Relaxed structures from a DFT study of a 3-layer stack of InSe in AbbA CaaC AbbA stacking; sites lettered from the bottom, anions in capitals

They can include metastable forms, forms that only their symmetry keeps from distorting, and reference structures, such as a clean host or a free molecule. Many lattices were held, and may come from another functional.

A free-standing sheet (6 In and 6 Se atoms), relaxed in r2SCAN+rVV10:
12
Lattice="3.4685 -2.0026 0 3.4685 2.0026 0 0 0 37" pbc="T T F"
Se 0 0 7.358
In 2.312 0 8.638
In 2.312 0 11.425
Se 0 0 12.705
Se 4.625 0 15.827
In 0 0 17.106
In 0 0 19.894
Se 4.625 0 21.173
Se 0 0 24.295
In 2.312 0 25.575
In 2.312 0 28.362
Se 0 0 29.642

A free-standing sheet (6 In and 6 Se atoms), relaxed in rev-vdW-DF2:
12
Lattice="3.4942 -2.0174 0 3.4942 2.0174 0 0 0 37" pbc="T T F"
Se 0 0 7.385
In 2.329 0 8.684
In 2.329 0 11.488
Se 0 0 12.788
Se 4.659 0 15.797
In 0 0 17.098
In 0 0 19.902
Se 4.659 0 21.203
Se 0 0 24.212
In 2.329 0 25.512
In 2.329 0 28.316
Se 0 0 29.615

A free-standing sheet (6 In and 6 Se atoms), relaxed in LDA:
12
Lattice="3.422 -1.9757 0 3.422 1.9757 0 0 0 37" pbc="T T F"
Se 0 0 7.659
In 2.281 0 8.941
In 2.281 0 11.683
Se 0 0 12.969
Se 4.563 0 15.841
In 0 0 17.128
In 0 0 19.872
Se 4.563 0 21.159
Se 0 0 24.031
In 2.281 0 25.317
In 2.281 0 28.059
Se 0 0 29.341
